Relaxed structures from a DFT study of the aqueous equilibrium [Ti(OH)4(H2O)2] + C6H13NO4 ⇌ [Ti(C6H11NO4)(OH)2] + 4 H2O; ligand, in any protonation state: bicinate

They can include metastable forms and fragments. Learned potentials proposed many of the starting structures.

A dissolved species (6 C, 13 H, 1 N, 6 O and 1 Ti atoms, singlet), relaxed in B3LYP-D4 in a continuum of water:
27
pbc="F F F"
Ti 1.264 -0.838 0.153
N -0.696 0.45 -0.173
C -1.781 -0.548 -0.067
C -1.327 -1.806 -0.8
O 0.015 -2.069 -0.441
C -0.648 1.434 0.928
C 0.798 1.902 1.068
O 1.637 0.768 0.998
C -0.614 1.075 -1.506
C 0.67 0.747 -2.262
O 1.508 -0.04 -1.671
O 0.861 1.228 -3.383
H -1.922 -0.775 0.998
H -2.735 -0.165 -0.471
H -1.388 -1.669 -1.896
H -1.974 -2.659 -0.535
H -1.333 2.281 0.754
H -0.957 0.92 1.848
H 0.939 2.431 2.026
H 1.066 2.604 0.257
H -1.457 0.755 -2.137
H -0.682 2.17 -1.428
O 2.851 -1.77 0.134
O 0.622 -1.467 2.124
H 1.14 -1.171 2.889
H 3.717 -1.382 0.333
H 0.427 -2.408 2.261

A dissolved species (6 C, 13 H, 1 N, 6 O and 1 Ti atoms, singlet), relaxed in B3LYP-D4 in a continuum of water:
27
pbc="F F F"
Ti -0.508 1.126 -1.033
N -0.159 -0.647 0.404
C 1.231 -0.635 0.935
C 2.215 -0.169 -0.12
O 1.732 1.064 -0.69
C -1.148 -0.366 1.475
C -1.051 1.12 1.821
O -0.83 1.848 0.627
C -0.443 -1.865 -0.374
C -0.094 -1.662 -1.844
O -0.003 -0.421 -2.211
O 0.047 -2.618 -2.607
H 1.505 -1.636 1.306
H 1.271 0.061 1.781
H 3.209 -0.013 0.32
H 2.315 -0.881 -0.949
H -0.979 -1.003 2.36
H -2.143 -0.591 1.069
H -1.986 1.454 2.303
H -0.226 1.324 2.525
H -1.523 -2.073 -0.341
H 0.083 -2.747 0.025
O -2.275 0.795 -1.481
O -0.09 2.595 -2.071
H 2.014 1.813 -0.139
H -2.97 1.172 -0.92
H 0.804 2.955 -2.169

A dissolved species (6 C, 11 H, 1 N, 5 O and 1 Ti atoms, singlet), relaxed in B3LYP-D4 in a continuum of water:
24
pbc="F F F"
Ti 1.527 0.091 -0.873
N -0.614 0.015 0.245
C -0.582 -1.282 0.952
C 0.144 -2.3 0.077
O 1.287 -1.67 -0.5
C -0.581 1.193 1.136
C 0.843 1.385 1.65
O 1.738 1.2 0.557
C -1.634 0.111 -0.801
C -1.076 0.77 -2.058
O -1.805 1.234 -2.925
O 0.234 0.761 -2.159
H -0.02 -1.144 1.886
H -1.596 -1.63 1.215
H 0.462 -3.168 0.675
H -0.502 -2.665 -0.74
H -0.868 2.07 0.539
H -1.298 1.097 1.97
H 1.092 0.661 2.444
H 0.969 2.399 2.062
H -1.958 -0.896 -1.106
H -2.534 0.652 -0.467
O 3.102 0.174 -1.808
H 3.67 0.942 -1.973

A dissolved species (6 C, 15 H, 1 N, 7 O and 1 Ti atoms, singlet), relaxed in B3LYP-D4 in a continuum of water:
30
pbc="F F F"
Ti -0.95 -0.291 -1.553
N 0.707 0.299 0.201
C 1.654 1.099 -0.627
C 1.746 0.56 -2.044
O 0.436 0.401 -2.548
C 0.347 1.14 1.378
C -0.688 0.62 2.356
O -2.01 0.651 1.787
C 1.315 -0.975 0.621
C 1.132 -2.098 -0.387
O 0.179 -1.94 -1.245
O 1.833 -3.113 -0.324
H 1.258 2.123 -0.673
H 2.648 1.139 -0.149
H 2.283 -0.405 -2.084
H 2.309 1.271 -2.671
H 0 2.108 0.992
H 1.265 1.334 1.962
H -0.662 1.286 3.231
H -0.464 -0.401 2.706
H 0.821 -1.335 1.535
H 2.386 -0.86 0.858
O -1.862 1.225 -1.038
O -2.075 -1.251 0.013
O -1.977 -0.987 -2.914
H -2.667 0.646 2.501
H -2.944 -0.906 -2.913
H -2.112 1.393 -0.112
H -1.727 -2.092 0.348
H -2.181 -0.641 0.797

A dissolved species with 12 outer waters (6 C, 37 H, 1 N, 18 O and 1 Ti atoms, singlet), relaxed in B3LYP-D4 in a continuum of water:
63
pbc="F F F"
Ti -0.767 -0.937 -0.407
N -0.386 -2.62 1.118
C 1.052 -2.708 1.491
C 1.941 -2.324 0.324
O 1.484 -1.064 -0.196
C -1.223 -2.188 2.264
C -0.975 -0.7 2.501
O -0.883 -0.037 1.245
C -0.851 -3.848 0.451
C -0.574 -3.773 -1.046
O -0.394 -2.583 -1.513
O -0.564 -4.794 -1.743
H 1.29 -3.721 1.852
H 1.237 -2.007 2.314
H 2.985 -2.229 0.656
H 1.911 -3.054 -0.494
H -1.007 -2.779 3.17
H -2.272 -2.35 1.987
H -1.802 -0.275 3.092
H -0.042 -0.526 3.063
H -1.942 -3.932 0.56
H -0.397 -4.755 0.878
O -2.546 -1.302 -0.57
O -0.515 0.418 -1.588
H 1.891 -0.349 0.39
H -3.256 -0.971 0.035
H 0.202 0.908 -2.066
O -4.537 -0.276 1.017
H -4.069 0.587 1.124
H -4.546 -0.668 1.904
O 0.617 2.26 1.526
H -0.002 2.98 1.772
H 0.051 1.466 1.38
O -2.36 2.505 -1.561
H -1.77 3.28 -1.41
H -1.743 1.741 -1.634
O -1.416 4.124 1.771
H -2.078 3.399 1.638
H -1.745 4.671 2.5
O -2.879 1.92 1.067
H -2.151 1.266 1.176
H -2.817 2.154 0.105
O 2.791 0.591 1.372
H 3.416 1.021 0.743
H 2.16 1.298 1.617
O 1.281 1.941 -2.87
H 0.89 2.474 -3.578
H 1.475 2.561 -2.116
O 3.081 -0.107 -2.358
H 2.482 0.567 -2.746
H 2.521 -0.546 -1.684
O 1.931 3.326 -0.651
H 2.835 2.946 -0.63
H 1.461 2.894 0.105
O -0.081 -4.371 -4.447
H -0.131 -5.248 -4.854
H -0.261 -4.528 -3.49
O 4.245 1.722 -0.68
H 3.969 1.04 -1.346
H 5.206 1.818 -0.762
O -0.713 4.681 -0.887
H -0.925 4.616 0.07
H 0.215 4.392 -0.952

A dissolved species with 12 outer waters (6 C, 37 H, 1 N, 18 O and 1 Ti atoms, singlet), relaxed in B3LYP-D4 in a continuum of water:
63
pbc="F F F"
Ti -0.561 -0.463 0.519
N -0.095 -2.496 1.5
C 1.238 -2.437 2.16
C 2.198 -1.581 1.355
O 1.555 -0.342 1.044
C -1.193 -2.617 2.493
C -1.335 -1.275 3.211
O -1.119 -0.235 2.271
C -0.144 -3.506 0.429
C 0.223 -2.892 -0.915
O 0.207 -1.598 -0.947
O 0.467 -3.594 -1.899
H 1.636 -3.455 2.302
H 1.111 -1.983 3.15
H 3.116 -1.393 1.93
H 2.484 -2.058 0.407
H -1.007 -3.438 3.206
H -2.113 -2.84 1.938
H -2.344 -1.189 3.646
H -0.607 -1.17 4.033
H -1.174 -3.88 0.324
H 0.504 -4.37 0.638
O -2.239 -0.868 -0.16
O -0.321 1.259 -0.117
H 1.735 0.356 1.758
H -2.976 -0.383 0.29
H 0.564 1.684 -0.264
O 3.392 3.272 1.255
H 4.338 3.074 1.191
H 2.995 2.94 0.41
O -0.916 1.666 -2.869
H -0.266 1.134 -3.385
H -0.738 1.451 -1.926
O 1.997 1.498 2.822
H 2.522 2.178 2.334
H 1.11 1.901 2.979
O 2.051 2.312 -0.886
H 2.284 1.468 -1.351
H 1.714 2.922 -1.584
O -4.084 0.81 1.023
H -4.214 0.608 1.962
H -3.493 1.601 1.015
O -0.62 -2.165 -4.119
H -0.177 -2.686 -3.416
H -1.37 -1.714 -3.657
O -0.65 2.259 3.264
H -0.872 1.34 2.978
H -1.099 2.8 2.588
O 2.429 -0.119 -2.098
H 1.998 -0.013 -2.977
H 1.781 -0.657 -1.603
O -2.597 -0.682 -2.864
H -2.172 0.19 -2.995
H -2.505 -0.823 -1.888
O 0.838 0.096 -4.341
H 0.35 -0.772 -4.362
H 1.067 0.307 -5.258
O -2.234 2.891 0.904
H -2.432 3.645 0.328
H -1.523 2.378 0.443
O 0.812 3.843 -2.837
H 0.389 4.641 -2.484
H 0.088 3.174 -2.902

A dissolved species with 12 outer waters (6 C, 37 H, 1 N, 18 O and 1 Ti atoms, singlet), relaxed in B3LYP-D4 in a continuum of water:
63
pbc="F F F"
Ti -0.991 0.581 0.067
N -2.959 1.817 -0.309
C -3.903 0.798 -0.814
C -3.148 -0.076 -1.806
O -1.891 -0.402 -1.238
C -3.286 2.353 1.029
C -1.987 2.848 1.655
O -0.992 1.87 1.418
C -2.679 2.879 -1.295
C -1.232 2.915 -1.77
O -0.447 1.999 -1.302
O -0.868 3.785 -2.565
H -4.226 0.188 0.04
H -4.795 1.257 -1.275
H -2.985 0.452 -2.763
H -3.718 -0.994 -2.023
H -4.043 3.155 0.977
H -3.693 1.529 1.63
H -2.118 3.01 2.738
H -1.669 3.806 1.208
H -3.312 2.755 -2.186
H -2.919 3.868 -0.879
O 0.697 -0.147 0.115
O -1.838 -0.697 1.472
H -1.451 -0.632 2.393
H 1.455 0.212 0.657
H -1.839 -1.674 1.247
O -0.71 -0.564 3.893
H -0.21 -1.378 4.058
H -0.026 0.146 3.778
O -1.616 -3.303 0.959
H -1.697 -3.339 -0.027
H -0.643 -3.292 1.091
O 2.089 -1.005 -2.127
H 1.56 -0.724 -1.342
H 3.013 -1.062 -1.786
O 4.166 1.667 -0.62
H 3.43 1.822 -1.259
H 4.476 0.761 -0.835
O 1.18 -2.807 0.846
H 1.265 -3.236 -0.035
H 0.924 -1.882 0.62
O 4.625 -1.083 -0.991
H 5.352 -1.596 -1.374
H 4.426 -1.496 -0.116
O 3.719 -1.98 1.432
H 2.835 -2.405 1.288
H 4.181 -2.516 2.094
O 1.214 -3.56 -1.845
H 1.6 -2.679 -2.089
H 1.704 -4.224 -2.353
O 2.084 1.82 -2.486
H 2.117 0.845 -2.584
H 1.211 1.972 -2.059
O 0.914 1.556 3.334
H 1.685 1.266 2.797
H 0.238 1.774 2.648
O -1.538 -3.08 -1.789
H -0.585 -3.293 -1.899
H -1.568 -2.104 -1.66
O 2.834 0.65 1.548
H 3.345 1.113 0.837
H 3.244 -0.24 1.63

A dissolved species with 12 outer waters (6 C, 37 H, 1 N, 18 O and 1 Ti atoms, singlet), relaxed in B3LYP-D4 in a continuum of water:
63
pbc="F F F"
Ti -0.625 0.299 -0.234
N -2.744 1.332 -0.209
C -3.675 0.184 -0.163
C -3.159 -0.872 -1.134
O -1.762 -1.004 -0.942
C -2.706 2.149 1.022
C -1.337 2.819 1.095
O -0.357 1.857 0.754
C -2.895 2.144 -1.432
C -1.688 2.064 -2.357
O -0.7 1.347 -1.961
O -1.689 2.682 -3.435
H -3.659 -0.219 0.859
H -4.709 0.484 -0.403
H -3.354 -0.576 -2.182
H -3.664 -1.836 -0.959
H -3.521 2.893 1.049
H -2.829 1.47 1.876
H -1.156 3.21 2.11
H -1.271 3.668 0.39
H -3.78 1.829 -2.005
H -3.048 3.203 -1.179
O 1.064 -0.329 -0.609
O -0.908 -0.626 1.602
H -0.308 -0.33 2.343
H 1.916 0 -0.212
H -0.924 -1.621 1.645
O 2.049 1.918 2.091
H 1.208 1.985 1.58
H 2.647 1.413 1.496
O 3.504 0.311 0.369
H 3.949 0.524 -0.489
H 3.718 -0.628 0.575
O 3.619 -2.41 0.883
H 4.408 -2.972 0.906
H 3.101 -2.696 0.091
O 1.762 -2.559 2.971
H 2.441 -2.532 2.259
H 0.95 -2.897 2.535
O -0.799 -3.58 -0.923
H -1.17 -2.669 -1.015
H 0.155 -3.463 -1.126
O 0.751 2.216 -4.677
H -0.137 2.385 -4.276
H 0.569 1.945 -5.589
O 0.834 -0.048 3.551
H 1.276 -0.923 3.407
H 1.39 0.636 3.099
O 4.438 0.963 -2.119
H 5.135 0.392 -2.477
H 3.614 0.709 -2.611
O 1.888 -2.83 -1.215
H 2.278 -2.845 -2.103
H 1.563 -1.901 -1.086
O -0.689 -3.284 1.745
H -0.75 -3.531 0.781
H -1.363 -3.806 2.206
O -1.426 1.015 4.784
H -2.033 1.121 4.036
H -0.624 0.609 4.388
O 2.073 0.219 -3.242
H 1.579 0.066 -2.409
H 1.577 0.922 -3.723
